Relaxed structures from a DFT study of these cases:
- pentakis(dimethylamido)tantalum adsorbed on a full inhibitor layer of acetylacetone (enol) (bound by Hacac → C5H7O2* + ½ H2; 2.7 per nm²) on bare Cu(111)
- the reaction Ta(NMe2)5 → C10H29N5Ta* + H* (by C-H scission; Ta(NMe2)5 = pentakis(dimethylamido)tantalum) at a full inhibitor layer of acetylacetone (enol) (bound by Hacac → C5H7O2* + ½ H2; 2.7 per nm²) on bare Cu(111)
- the reaction [C5H7O2]* + Ta(NMe2)5 → NMe2* + [C5H7O2]Ta(NMe2)4* (Ta(NMe2)5 = pentakis(dimethylamido)tantalum) at a full inhibitor layer of acetylacetone (enol) (bound by Hacac → C5H7O2* + ½ H2; 2.7 per nm²) on bare Cu(111)
- the reaction Ta(NMe2)5 → Ta(NMe2)4* + NMe2* (Ta(NMe2)5 = pentakis(dimethylamido)tantalum) at a full inhibitor layer of acetylacetone (enol) (bound by Hacac → C5H7O2* + ½ H2; 2.7 per nm²) on bare Cu(111)
- pentakis(dimethylamido)tantalum adsorbed on a full inhibitor layer of acetylacetone (enol) (bound by Hacac → C5H7O2* + ½ H2; 2.7 per nm²), less one molecule per cell, on bare Cu(111)
- the reaction Ta(NMe2)5 → C10H29N5Ta* + H* (by C-H scission; Ta(NMe2)5 = pentakis(dimethylamido)tantalum) at a full inhibitor layer of acetylacetone (enol) (bound by Hacac → C5H7O2* + ½ H2; 2.7 per nm²), less one molecule per cell, on bare Cu(111)
- the reaction [C5H7O2]* + Ta(NMe2)5 → NMe2* + [C5H7O2]Ta(NMe2)4* (Ta(NMe2)5 = pentakis(dimethylamido)tantalum) at a full inhibitor layer of acetylacetone (enol) (bound by Hacac → C5H7O2* + ½ H2; 2.7 per nm²), less one molecule per cell, on bare Cu(111)
- the reaction Ta(NMe2)5 → Ta(NMe2)4* + NMe2* (Ta(NMe2)5 = pentakis(dimethylamido)tantalum) at a full inhibitor layer of acetylacetone (enol) (bound by Hacac → C5H7O2* + ½ H2; 2.7 per nm²), less one molecule per cell, on bare Cu(111)

They can include metastable forms and reference structures, such as a clean host or a free molecule. Learned potentials proposed many of the starting structures, and made any amorphous part.

A slab (C25Cu108H51N5O6Ta), relaxed in r2SCAN+rVV10 with the first 54 atoms held:
196
Lattice="13.0813 0 0 -6.5407 11.3288 0 0 0 27.5" pbc="T T F"
Cu 2.907 0 6
Cu 7.267 0 6
Cu 11.628 0 6
Cu 0.727 1.259 6
Cu 5.087 1.259 6
Cu 9.448 1.259 6
Cu -1.454 2.518 6
Cu 2.907 2.518 6
Cu 7.267 2.518 6
Cu 0.727 3.776 6
Cu 5.087 3.776 6
Cu 9.448 3.776 6
Cu -1.454 5.035 6
Cu 2.907 5.035 6
Cu 7.267 5.035 6
Cu -3.634 6.294 6
Cu 0.727 6.294 6
Cu 5.087 6.294 6
Cu -1.454 7.553 6
Cu 2.907 7.553 6
Cu 7.267 7.553 6
Cu -3.634 8.811 6
Cu 0.727 8.811 6
Cu 5.087 8.811 6
Cu -5.814 10.07 6
Cu -1.453 10.07 6
Cu 2.907 10.07 6
Cu 1.454 0 8.055
Cu 5.814 0 8.055
Cu 10.174 0 8.055
Cu -0.727 1.259 8.055
Cu 3.634 1.259 8.055
Cu 7.994 1.259 8.055
Cu 1.454 2.518 8.055
Cu 5.814 2.518 8.055
Cu 10.174 2.518 8.055
Cu -0.727 3.776 8.055
Cu 3.634 3.776 8.055
Cu 7.994 3.776 8.055
Cu -2.907 5.035 8.055
Cu 1.454 5.035 8.055
Cu 5.814 5.035 8.055
Cu -0.727 6.294 8.055
Cu 3.634 6.294 8.055
Cu 7.994 6.294 8.055
Cu -2.907 7.553 8.055
Cu 1.454 7.553 8.055
Cu 5.814 7.553 8.055
Cu -5.087 8.811 8.055
Cu -0.727 8.811 8.055
Cu 3.634 8.811 8.055
Cu -2.907 10.07 8.055
Cu 1.454 10.07 8.055
Cu 5.814 10.07 8.055
Cu 2.183 1.243 10.092
Cu 10.867 1.248 10.108
Cu 6.546 1.26 10.096
Cu -0.002 2.511 10.074
Cu 4.345 2.508 10.068
Cu 2.18 3.791 10.093
Cu 6.539 3.759 10.094
Cu 10.88 3.759 10.093
Cu 0.014 5.032 10.092
Cu 4.329 5.027 10.087
Cu 8.709 5.018 10.122
Cu -2.213 6.273 10.101
Cu 6.522 6.272 10.085
Cu 0.006 7.512 10.084
Cu 4.323 7.546 10.094
Cu 8.731 7.532 10.123
Cu -2.194 8.806 10.102
Cu 2.182 8.787 10.105
Cu 6.549 8.822 10.087
Cu -4.372 10.055 10.126
Cu -0.017 10.054 10.092
Cu 4.34 10.062 10.075
Cu -2.191 11.307 10.09
Cu 6.55 11.309 10.105
Cu 8.717 2.481 10.153
Cu 2.195 6.318 10.181
Cu 2.197 11.31 10.155
Cu 5.096 8.78 12.027
Cu 2.879 0.061 12.124
Cu 0.721 1.272 12.106
Cu 5.071 1.279 12.083
Cu -1.428 2.494 12.084
Cu 2.888 2.529 12.115
Cu 9.518 3.745 12.134
Cu 0.741 3.756 12.12
Cu 5.015 3.769 12.082
Cu -1.433 5.008 12.073
Cu 7.184 5.063 12.109
Cu 5.022 6.28 12.081
Cu -1.437 7.506 12.069
Cu 7.227 7.534 12.062
Cu -3.664 8.753 12.138
Cu 0.672 8.771 12.054
Cu 2.903 9.984 12.15
Cu 0.689 11.314 12.089
Cu 5.095 11.311 12.06
Cu 7.207 2.472 12.164
Cu 0.741 6.26 12.216
Cu 9.437 6.266 12.225
Cu -1.434 10.064 12.156
Cu 7.257 10.072 12.242
Cu 9.464 1.194 12.329
Cu 2.868 5.04 12.252
Cu 2.847 7.436 12.744
O 7.993 3.812 13.601
O -2.904 10.083 13.66
N 2.939 9.049 13.895
H -1.462 5.199 14.131
H 4.996 7.025 14.068
O 9.255 6.407 14.223
H 0.847 9.004 14.185
H 5.05 9.207 14.16
O 9.234 1.035 14.321
H 11.14 2.793 14.321
O 7.334 9.85 14.256
H 11.938 1.229 14.463
H -1.147 7.585 14.51
H -0.184 4.068 14.646
H 5.986 5.636 14.564
H 5.346 0.474 14.659
H 3.781 3.446 14.654
C 1.751 9.376 14.686
C 4.11 9.377 14.698
H 2.587 2.157 14.832
H 1.647 10.453 14.834
H 5.953 2.867 14.938
C 7.82 3.82 14.896
C -0.733 4.96 14.936
C 5.327 6.438 14.93
C -2.888 10.561 14.871
C 11.308 1.949 15.006
H 4.087 10.427 14.999
H 7.317 1.769 15.121
N 0.153 6.069 15.188
C 9.983 1.328 15.32
Ta 2.183 5.865 15.328
H -0.831 10.232 15.316
C 6.934 2.748 15.415
C 3.079 2.991 15.353
C 8.898 6.043 15.37
C -0.664 7.24 15.444
C -5.331 10.249 15.375
C -1.568 11.037 15.354
N 4.201 5.907 15.647
H 5.949 7.103 15.553
H 4.141 8.774 15.612
C 8.324 4.799 15.732
H 1.801 8.911 15.679
C -4.008 10.643 15.682
N 2.088 3.959 15.794
H -1.353 4.744 15.823
H -1.241 2.299 15.887
H -0.082 8.056 15.859
H -1.472 6.994 16.141
H -3.55 7.95 16.135
H 3.632 2.578 16.208
H 5.936 10.99 16.25
H 4.956 0.113 16.363
H 0.844 2.429 16.511
H 6.823 2.77 16.498
C -4.067 7.059 16.483
C 6.741 10.293 16.498
H 5.353 4.442 16.63
H 6.274 9.31 16.598
C 9.713 1.098 16.669
H -3.836 11.016 16.683
O 7.56 0.073 16.765
C 1.267 3.386 16.842
H 8.095 4.677 16.783
H 8.012 7.347 16.815
C 4.699 5.284 16.872
H 0.45 4.048 17.122
N 2.002 6.824 17.089
H 3.914 7.713 17.197
C 8.591 0.481 17.31
H 10.499 1.419 17.344
H -3.557 6.636 17.352
H 3.883 4.926 17.499
H 5.298 5.994 17.461
H -5.898 10.58 17.45
H 0.071 6.102 17.576
H 1.873 3.185 17.737
C 2.981 7.679 17.749
H 2.594 8.705 17.834
C 0.854 6.734 17.984
H 0.431 7.727 18.187
C 8.711 0.354 18.825
H 3.184 7.322 18.767
H 1.17 6.314 18.949
H 3.141 11.281 19.123
H 1.372 11.045 19.2
H 8.618 1.342 19.286

A slab (C15Cu108H21O6), relaxed in r2SCAN+rVV10 with the first 54 atoms held:
150
Lattice="13.0813 0 0 -6.5407 11.3288 0 0 0 25" pbc="T T F"
Cu 2.907 0 6
Cu 7.267 0 6
Cu 11.628 0 6
Cu 0.727 1.259 6
Cu 5.087 1.259 6
Cu 9.448 1.259 6
Cu -1.454 2.518 6
Cu 2.907 2.518 6
Cu 7.267 2.518 6
Cu 0.727 3.776 6
Cu 5.087 3.776 6
Cu 9.448 3.776 6
Cu -1.454 5.035 6
Cu 2.907 5.035 6
Cu 7.267 5.035 6
Cu -3.634 6.294 6
Cu 0.727 6.294 6
Cu 5.087 6.294 6
Cu -1.454 7.553 6
Cu 2.907 7.553 6
Cu 7.267 7.553 6
Cu -3.634 8.811 6
Cu 0.727 8.811 6
Cu 5.087 8.811 6
Cu -5.814 10.07 6
Cu -1.453 10.07 6
Cu 2.907 10.07 6
Cu 1.454 0 8.056
Cu 5.814 0 8.056
Cu 10.174 0 8.056
Cu -0.727 1.259 8.056
Cu 3.634 1.259 8.056
Cu 7.994 1.259 8.056
Cu 1.454 2.518 8.056
Cu 5.814 2.518 8.056
Cu 10.174 2.518 8.056
Cu -0.727 3.776 8.056
Cu 3.634 3.776 8.056
Cu 7.994 3.776 8.056
Cu -2.907 5.035 8.056
Cu 1.454 5.035 8.056
Cu 5.814 5.035 8.056
Cu -0.727 6.294 8.056
Cu 3.634 6.294 8.056
Cu 7.994 6.294 8.056
Cu -2.907 7.553 8.056
Cu 1.454 7.553 8.056
Cu 5.814 7.553 8.056
Cu -5.087 8.811 8.056
Cu -0.727 8.811 8.056
Cu 3.634 8.811 8.056
Cu -2.907 10.07 8.056
Cu 1.454 10.07 8.056
Cu 5.814 10.07 8.056
Cu 8.725 0.004 10.116
Cu 2.179 1.246 10.078
Cu 6.53 1.234 10.076
Cu 10.895 1.262 10.133
Cu -0.02 2.516 10.13
Cu 4.35 2.501 10.07
Cu 8.722 2.501 10.121
Cu 2.157 3.757 10.115
Cu 6.537 3.77 10.102
Cu 10.895 3.756 10.119
Cu 0.014 5.01 10.098
Cu 4.358 5.027 10.103
Cu 8.702 5.026 10.097
Cu -2.194 6.287 10.078
Cu 2.179 6.28 10.087
Cu 6.534 6.276 10.118
Cu -0.001 7.54 10.08
Cu 4.356 7.528 10.103
Cu 8.713 7.547 10.133
Cu -2.197 8.81 10.146
Cu 2.172 8.799 10.078
Cu 6.534 8.784 10.094
Cu -4.357 10.047 10.115
Cu -0.025 10.047 10.118
Cu 4.343 10.059 10.069
Cu -2.181 11.297 10.124
Cu 6.53 11.322 10.063
Cu 2.885 0.017 12.129
Cu 0.741 1.199 12.079
Cu 5.077 1.258 12.105
Cu 2.911 2.492 12.124
Cu 7.226 2.464 12.106
Cu 5.047 3.727 12.114
Cu 9.438 3.749 12.112
Cu 2.894 5.015 12.133
Cu 7.223 4.956 12.148
Cu -1.423 5.057 12.066
Cu -3.576 6.304 12.107
Cu 0.747 6.289 12.124
Cu -1.407 7.524 12.105
Cu 2.886 7.538 12.135
Cu 7.239 7.574 12.141
Cu 0.748 8.781 12.117
Cu 5.045 8.813 12.103
Cu 2.895 10.03 12.118
Cu 7.229 10.067 12.09
Cu 0.721 11.305 12.115
Cu 5.094 11.266 12.083
Cu 9.406 1.195 12.229
Cu 11.633 2.485 12.207
Cu 0.772 3.768 12.22
Cu 5.003 6.273 12.176
Cu -3.636 8.809 12.225
Cu -1.445 10.057 12.242
O 8.838 5.157 13.685
O 6.389 6.325 13.721
O 10.387 1.856 13.931
O -0.32 3.237 13.906
O -4.068 8.609 14.149
O -1.51 10.014 14.21
H 5.652 1.161 14.747
H 6.597 9.43 14.777
C -4.367 9.557 14.946
C -2.179 10.802 14.948
C 10.855 1.327 14.999
H 2.013 2.397 14.953
C -0.089 2.603 14.993
C 8.79 5.306 14.964
C 6.456 6.128 14.99
H 3.56 10.686 14.952
C -3.536 10.638 15.281
H 10.441 4.038 15.394
H 4.433 5.684 15.393
H -2.285 5.757 15.407
C 5.111 0.636 15.543
H 4.829 7.385 15.528
C 10.044 0.231 15.615
H 8.992 0.523 15.648
C 12.081 1.704 15.565
C 1.252 2.828 15.618
C 7.626 5.705 15.626
C 7.35 9.476 15.575
H 1.453 3.9 15.67
C 10.05 5.01 15.703
C 5.199 6.38 15.754
H 2.582 0.045 15.954
H 4.463 1.339 16.066
H 7.279 8.542 16.138
H 5.861 0.25 16.238
H -5.95 10.319 16.227
H 12.372 1.221 16.488
H 1.342 2.377 16.606
H 3.853 11.28 16.607
H 7.631 5.681 16.707
H 9.922 5.042 16.784
H 5.325 6.26 16.829

A slab (C25Cu108H51N5O6Ta), relaxed in r2SCAN+rVV10 with the first 54 atoms held:
196
Lattice="13.0813 0 0 -6.5407 11.3288 0 0 0 27.5" pbc="T T F"
Cu 2.907 0 6
Cu 7.267 0 6
Cu 11.628 0 6
Cu 0.727 1.259 6
Cu 5.087 1.259 6
Cu 9.448 1.259 6
Cu -1.454 2.518 6
Cu 2.907 2.518 6
Cu 7.267 2.518 6
Cu 0.727 3.776 6
Cu 5.087 3.776 6
Cu 9.448 3.776 6
Cu -1.454 5.035 6
Cu 2.907 5.035 6
Cu 7.267 5.035 6
Cu -3.634 6.294 6
Cu 0.727 6.294 6
Cu 5.087 6.294 6
Cu -1.454 7.553 6
Cu 2.907 7.553 6
Cu 7.267 7.553 6
Cu -3.634 8.811 6
Cu 0.727 8.811 6
Cu 5.087 8.811 6
Cu -5.814 10.07 6
Cu -1.453 10.07 6
Cu 2.907 10.07 6
Cu 1.454 0 8.055
Cu 5.814 0 8.055
Cu 10.174 0 8.055
Cu -0.727 1.259 8.055
Cu 3.634 1.259 8.055
Cu 7.994 1.259 8.055
Cu 1.454 2.518 8.055
Cu 5.814 2.518 8.055
Cu 10.174 2.518 8.055
Cu -0.727 3.776 8.055
Cu 3.634 3.776 8.055
Cu 7.994 3.776 8.055
Cu -2.907 5.035 8.055
Cu 1.454 5.035 8.055
Cu 5.814 5.035 8.055
Cu -0.727 6.294 8.055
Cu 3.634 6.294 8.055
Cu 7.994 6.294 8.055
Cu -2.907 7.553 8.055
Cu 1.454 7.553 8.055
Cu 5.814 7.553 8.055
Cu -5.087 8.811 8.055
Cu -0.727 8.811 8.055
Cu 3.634 8.811 8.055
Cu -2.907 10.07 8.055
Cu 1.454 10.07 8.055
Cu 5.814 10.07 8.055
Cu 13.068 0.004 10.085
Cu 2.177 1.232 10.105
Cu 6.534 1.244 10.074
Cu 10.903 1.254 10.091
Cu 0 2.514 10.12
Cu 4.363 2.513 10.082
Cu 8.71 2.526 10.097
Cu 2.153 3.762 10.101
Cu 6.539 3.774 10.111
Cu 10.874 3.761 10.124
Cu -0.002 4.997 10.104
Cu 4.364 5.025 10.097
Cu 8.703 5.027 10.118
Cu -2.177 6.283 10.071
Cu 2.176 6.3 10.099
Cu 6.527 6.275 10.106
Cu 4.325 7.529 10.145
Cu -4.359 7.557 10.107
Cu -0.003 7.556 10.107
Cu -2.204 8.798 10.123
Cu 2.163 8.79 10.122
Cu 6.528 8.792 10.056
Cu 0.007 10.022 10.132
Cu -4.346 10.054 10.123
Cu 4.362 10.07 10.089
Cu -2.191 11.308 10.103
Cu 2.164 11.316 10.061
Cu 7.242 10.045 12.034
Cu 0.782 1.234 12.11
Cu 5.087 1.225 12.104
Cu 9.409 1.238 12.068
Cu 2.931 2.504 12.083
Cu 7.235 2.457 12.105
Cu 11.593 2.543 12.119
Cu 5.057 3.719 12.127
Cu -1.472 5.043 12.12
Cu 2.901 5.027 12.07
Cu 7.296 5.047 12.149
Cu 0.687 6.241 12.058
Cu -3.613 6.303 12.094
Cu -1.463 7.537 12.119
Cu 7.259 7.561 12.082
Cu 5.09 8.814 12.106
Cu -1.449 10.048 12.133
Cu 2.918 10.114 12.053
Cu 0.712 11.309 12.102
Cu 9.463 3.764 12.209
Cu 5.049 6.322 12.176
Cu -3.626 11.32 12.216
Cu 5.064 11.3 12.159
Cu 0.725 3.759 12.258
Cu 2.899 7.564 12.264
Cu -3.632 8.794 12.264
Cu 0.712 8.792 12.328
O -0.725 1.302 13.722
O 5.917 5.119 13.757
N 1.847 8.136 13.886
O 8.365 3.824 13.97
H 0.859 6.277 14.218
H 2.733 10.034 14.182
O 1.065 3.568 14.29
O -4.271 8.871 14.341
H 6.113 9.59 14.574
H 6.462 0.021 14.65
H 1.462 0.696 14.706
H 4.769 1.857 14.692
C -4.357 11.215 14.71
H 9.956 1.191 14.846
C 1.431 7.045 14.757
H -1.792 8.52 14.779
C 2.435 9.146 14.753
C -4.877 9.866 14.779
C 12.023 1.54 14.947
H 3.077 2.33 14.869
C 6.146 5.411 14.99
C 3.461 0.225 15.117
H 6.877 1.692 15.082
C 8.426 4.426 15.089
H -2.561 4.721 15.144
H 4.819 7.057 15.097
H 8.09 0.42 15.204
H 2.298 6.544 15.207
H 4.349 11.082 15.219
C 3.85 1.665 15.251
H -1.206 6.945 15.344
H 3.33 8.769 15.278
C 7.028 0.636 15.352
C 10.809 0.82 15.432
C 0.647 3.318 15.448
C 6.848 9.657 15.394
H 1.712 9.471 15.52
O -2.213 10.662 15.511
H 0.802 7.426 15.577
C -1.835 7.806 15.598
C 7.335 5.115 15.651
H 4.144 5.542 15.662
C 5.049 6.157 15.679
H -2.869 7.448 15.672
C -0.38 2.407 15.792
C 9.731 4.371 15.819
H 6.836 8.695 15.908
H 9.969 3.333 16.061
H 6.554 10.466 16.063
H 4.061 1.891 16.302
H 2.373 4.08 16.45
H 10.615 0.979 16.492
H 0.968 5.13 16.531
C 1.289 4.087 16.58
N 6.628 0.384 16.728
H 9.736 4.968 16.73
H 7.454 5.504 16.655
H 5.289 6.425 16.708
H -0.707 2.421 16.824
N -1.399 8.403 16.859
Ta -1.266 10.356 17.308
H 7.196 2.308 17.357
H 8.461 1.084 17.521
H -0.489 6.604 17.5
C 7.379 1.255 17.617
H 1.032 3.686 17.561
H -4.05 9.436 17.748
C -1.232 7.34 17.84
H 1.546 9.759 17.939
H -4.891 10.987 17.91
H -2.178 6.795 17.973
C -4.096 10.358 18.332
N -2.821 11.05 18.292
H 2.948 1.667 18.527
H 7.098 1.097 18.658
H -0.922 7.728 18.807
H 4.663 1.482 18.939
C 3.687 0.994 18.982
C 1.163 9.679 18.958
N -0.245 10.038 19.014
H 1.318 8.645 19.297
H -4.376 10.104 19.364
H 1.766 10.329 19.607
H 3.414 0.867 20.039
C -0.72 9.975 20.38
H -1.781 10.212 20.428
H -0.572 8.972 20.808
H -0.169 10.676 21.025

A slab (C25Cu108H51N5O6Ta), relaxed in r2SCAN+rVV10 with the first 54 atoms held:
196
Lattice="13.0813 0 0 -6.5407 11.3288 0 0 0 27.5" pbc="T T F"
Cu 2.907 0 6
Cu 7.267 0 6
Cu 11.628 0 6
Cu 0.727 1.259 6
Cu 5.087 1.259 6
Cu 9.448 1.259 6
Cu -1.454 2.518 6
Cu 2.907 2.518 6
Cu 7.267 2.518 6
Cu 0.727 3.776 6
Cu 5.087 3.776 6
Cu 9.448 3.776 6
Cu -1.454 5.035 6
Cu 2.907 5.035 6
Cu 7.267 5.035 6
Cu -3.634 6.294 6
Cu 0.727 6.294 6
Cu 5.087 6.294 6
Cu -1.454 7.553 6
Cu 2.907 7.553 6
Cu 7.267 7.553 6
Cu -3.634 8.811 6
Cu 0.727 8.811 6
Cu 5.087 8.811 6
Cu -5.814 10.07 6
Cu -1.453 10.07 6
Cu 2.907 10.07 6
Cu 1.454 0 8.055
Cu 5.814 0 8.055
Cu 10.174 0 8.055
Cu -0.727 1.259 8.055
Cu 3.634 1.259 8.055
Cu 7.994 1.259 8.055
Cu 1.454 2.518 8.055
Cu 5.814 2.518 8.055
Cu 10.174 2.518 8.055
Cu -0.727 3.776 8.055
Cu 3.634 3.776 8.055
Cu 7.994 3.776 8.055
Cu -2.907 5.035 8.055
Cu 1.454 5.035 8.055
Cu 5.814 5.035 8.055
Cu -0.727 6.294 8.055
Cu 3.634 6.294 8.055
Cu 7.994 6.294 8.055
Cu -2.907 7.553 8.055
Cu 1.454 7.553 8.055
Cu 5.814 7.553 8.055
Cu -5.087 8.811 8.055
Cu -0.727 8.811 8.055
Cu 3.634 8.811 8.055
Cu -2.907 10.07 8.055
Cu 1.454 10.07 8.055
Cu 5.814 10.07 8.055
Cu 2.179 1.24 10.072
Cu 6.538 1.254 10.097
Cu 10.911 1.265 10.111
Cu -0.004 2.514 10.139
Cu 4.362 2.513 10.087
Cu 8.706 2.511 10.099
Cu 10.886 3.745 10.128
Cu 2.161 3.765 10.125
Cu 6.541 3.774 10.113
Cu 0 4.997 10.1
Cu 4.345 5.026 10.136
Cu 8.708 5.023 10.107
Cu -2.182 6.286 10.07
Cu 2.192 6.283 10.138
Cu 6.52 6.278 10.111
Cu 8.712 7.542 10.079
Cu 0.001 7.557 10.1
Cu -2.19 8.801 10.086
Cu 2.165 8.789 10.127
Cu 6.527 8.799 10.072
Cu 0.007 10.028 10.132
Cu -4.367 10.053 10.088
Cu 4.349 10.056 10.07
Cu -2.177 11.307 10.081
Cu 2.168 11.316 10.071
Cu 6.531 11.31 10.074
Cu 4.327 7.537 10.157
Cu 0.654 6.263 12.045
Cu 0.757 1.179 12.078
Cu 5.076 1.205 12.127
Cu 9.448 1.225 12.099
Cu 2.924 2.428 12.085
Cu 7.235 2.433 12.148
Cu 5.062 3.696 12.117
Cu -1.5 5.061 12.088
Cu 7.271 5.094 12.134
Cu -3.635 6.324 12.103
Cu -1.482 7.562 12.113
Cu 7.277 7.591 12.099
Cu -3.638 8.806 12.131
Cu 5.103 8.836 12.117
Cu -1.463 10.043 12.136
Cu 2.938 10.118 12.069
Cu 7.269 10.051 12.123
Cu -3.624 11.283 12.129
Cu 0.72 11.31 12.111
Cu 5.106 11.303 12.115
Cu 11.607 2.464 12.233
Cu 0.698 3.736 12.235
Cu 9.474 3.762 12.15
Cu 2.896 4.999 12.182
Cu 5.04 6.357 12.182
Cu 2.889 7.574 12.283
Cu 0.715 8.822 12.306
O 7.934 3.752 13.67
O 5.678 5.264 13.772
O 1.97 4.115 13.923
N 1.815 8.159 13.866
O -0.611 2.985 14.03
H 0.77 6.311 14.1
H 2.829 9.995 14.242
H -1.489 5.983 14.716
C 1.194 7.131 14.699
H 0.112 11.105 14.708
H 11.862 0.499 14.836
H 4.278 3.209 14.777
H 7.723 9.004 14.772
C 2.388 9.146 14.782
C 2.166 3.341 14.928
H -2.237 7.58 14.873
H -5.33 10.765 14.943
C -0.106 2.297 14.981
C 7.931 3.907 14.953
C 6.048 5.508 14.975
H 3.431 0.168 15.074
H 5.593 1.108 15.16
H 5.7 7.574 15.167
H 9.969 3.478 15.307
H -3.153 6.131 15.294
C -2.153 6.596 15.345
H 0.38 7.547 15.306
H 8.895 2.094 15.436
C 1.204 2.467 15.45
H 1.929 6.668 15.377
H 3.184 8.7 15.398
C 6.072 0.205 15.536
H 4.293 6.588 15.506
H 1.621 9.541 15.461
C -5.172 9.827 15.474
C 12.111 1.243 15.605
C 3.525 3.381 15.555
C 7.055 4.768 15.611
C 8.991 3.157 15.683
C 5.373 6.649 15.66
C -2.813 10.654 15.687
H 11.169 1.683 15.933
H 3.708 4.381 15.956
C -3.782 9.697 16.005
C -1.458 10.518 16.018
H 6.77 0.447 16.34
H 1.512 1.852 16.286
H 7.192 9.726 16.293
H 12.595 0.747 16.444
H 3.641 2.647 16.351
H -0.175 5.206 16.414
H 7.221 4.94 16.665
N -1.649 6.696 16.697
H 5.609 6.709 16.722
O -3.562 8.667 16.723
O -0.984 9.549 16.697
H 8.944 3.294 16.763
H -1.695 4.606 17.078
C -0.999 5.46 17.097
H 0.982 8.146 17.279
H 9.393 5.76 17.642
H -0.602 5.543 18.11
Ta -1.968 8.192 18.058
C 1.086 8.053 18.356
H 1.658 7.139 18.575
H -4.146 11.174 18.563
H 4.764 0.494 18.658
C 9.091 5.987 18.662
H 8.017 6.228 18.655
H 1.684 8.905 18.717
N -0.211 8.016 18.994
H -4.603 9.516 18.995
N -2.541 9.887 19.061
N -3.224 7.101 19.189
C -3.909 10.325 19.225
H -0.593 10.641 19.247
H 9.215 5.087 19.283
C -1.627 10.973 19.346
H -4.101 10.661 20.255
H 4.767 0.029 20.366
C -0.081 7.89 20.431
C -3.665 7.391 20.541
H 8.328 7.547 20.581
H 0.441 6.961 20.702
H 0.501 8.725 20.85
H -1.056 7.883 20.915
H -3.18 8.288 20.921
H -3.437 6.552 21.213

A slab (C15Cu108H21O6), relaxed in r2SCAN+rVV10 with the first 54 atoms held:
150
Lattice="13.0813 0 0 -6.5407 11.3288 0 0 0 25" pbc="T T F"
Cu 2.907 0 6
Cu 7.267 0 6
Cu 11.628 0 6
Cu 0.727 1.259 6
Cu 5.087 1.259 6
Cu 9.448 1.259 6
Cu -1.454 2.518 6
Cu 2.907 2.518 6
Cu 7.267 2.518 6
Cu 0.727 3.776 6
Cu 5.087 3.776 6
Cu 9.448 3.776 6
Cu -1.454 5.035 6
Cu 2.907 5.035 6
Cu 7.267 5.035 6
Cu -3.634 6.294 6
Cu 0.727 6.294 6
Cu 5.087 6.294 6
Cu -1.454 7.553 6
Cu 2.907 7.553 6
Cu 7.267 7.553 6
Cu -3.634 8.811 6
Cu 0.727 8.811 6
Cu 5.087 8.811 6
Cu -5.814 10.07 6
Cu -1.453 10.07 6
Cu 2.907 10.07 6
Cu 1.454 0 8.056
Cu 5.814 0 8.056
Cu 10.174 0 8.056
Cu -0.727 1.259 8.056
Cu 3.634 1.259 8.056
Cu 7.994 1.259 8.056
Cu 1.454 2.518 8.056
Cu 5.814 2.518 8.056
Cu 10.174 2.518 8.056
Cu -0.727 3.776 8.056
Cu 3.634 3.776 8.056
Cu 7.994 3.776 8.056
Cu -2.907 5.035 8.056
Cu 1.454 5.035 8.056
Cu 5.814 5.035 8.056
Cu -0.727 6.294 8.056
Cu 3.634 6.294 8.056
Cu 7.994 6.294 8.056
Cu -2.907 7.553 8.056
Cu 1.454 7.553 8.056
Cu 5.814 7.553 8.056
Cu -5.087 8.811 8.056
Cu -0.727 8.811 8.056
Cu 3.634 8.811 8.056
Cu -2.907 10.07 8.056
Cu 1.454 10.07 8.056
Cu 5.814 10.07 8.056
Cu 2.17 1.247 10.064
Cu 6.527 1.242 10.071
Cu 10.909 1.258 10.113
Cu -0.008 2.522 10.132
Cu 4.353 2.504 10.064
Cu 8.718 2.51 10.108
Cu 10.876 3.748 10.132
Cu 2.161 3.77 10.131
Cu 6.545 3.778 10.107
Cu 0.002 5.005 10.101
Cu 4.342 5.031 10.141
Cu 8.706 5.011 10.121
Cu -2.173 6.302 10.09
Cu 2.182 6.271 10.101
Cu 6.536 6.262 10.125
Cu 4.375 7.525 10.109
Cu 8.715 7.54 10.063
Cu -0.015 7.554 10.13
Cu 2.158 8.797 10.103
Cu 6.527 8.802 10.074
Cu -0.02 10.041 10.144
Cu -4.371 10.062 10.075
Cu 4.345 10.052 10.075
Cu -2.18 11.298 10.11
Cu 2.175 11.31 10.076
Cu 6.522 11.313 10.077
Cu -2.17 8.807 10.153
Cu 7.276 0.012 12.079
Cu 0.738 1.186 12.076
Cu 9.441 1.215 12.117
Cu 5.079 1.254 12.12
Cu 2.919 2.438 12.073
Cu 7.24 2.457 12.094
Cu 5.067 3.703 12.085
Cu -1.475 5.044 12.064
Cu -3.645 6.322 12.058
Cu 0.721 6.284 12.076
Cu 2.929 7.534 12.097
Cu 7.274 7.587 12.074
Cu -3.687 8.82 12.085
Cu 5.086 8.816 12.121
Cu 2.929 10.062 12.113
Cu 7.243 10.055 12.133
Cu -3.668 11.306 12.114
Cu 5.082 11.285 12.124
Cu 11.596 2.444 12.216
Cu 0.711 3.745 12.218
Cu 9.46 3.747 12.204
Cu 2.93 5.017 12.211
Cu 7.251 5.016 12.206
Cu 5.072 6.319 12.216
Cu -1.458 7.524 12.233
Cu 0.766 8.772 12.202
Cu -1.49 10.13 12.265
O -0.481 3.03 13.924
O 8.447 4.315 13.905
O 1.926 4.398 13.904
O 6.035 5.684 13.924
O -1.711 7.746 14.233
O 0.892 9.072 14.196
C -1.248 10.075 14.517
C -2.062 8.9 14.61
C 0.183 10.028 14.608
H 12.359 0.476 14.847
H 4.275 3.488 14.828
C 2.175 3.696 14.946
H -2.336 5.429 14.948
H 5.899 8.255 14.898
H -4.119 8.35 14.851
H -1.699 10.971 14.931
H 1.88 11.294 14.931
C 0.016 2.45 14.952
C 8.682 4.992 14.967
C 6.523 6.242 14.969
H 6.857 0.763 15.262
C -3.397 9.038 15.295
H -3.778 10.059 15.257
C 0.874 11.157 15.33
C 12.302 1.327 15.541
C 1.267 2.779 15.492
H 10.361 3.811 15.524
C 3.534 3.859 15.549
C 7.755 5.882 15.53
H 4.675 7.169 15.522
C 5.744 7.382 15.549
H 11.247 1.602 15.6
C 10.044 4.853 15.566
H 3.748 4.92 15.687
H -3.266 8.753 16.346
H 1.583 2.237 16.373
H 8.059 6.401 16.429
H 0.957 10.882 16.387
H -0.413 1.015 16.517
H 3.647 3.326 16.491
H -2.986 5.234 16.585
H 6.06 7.638 16.559
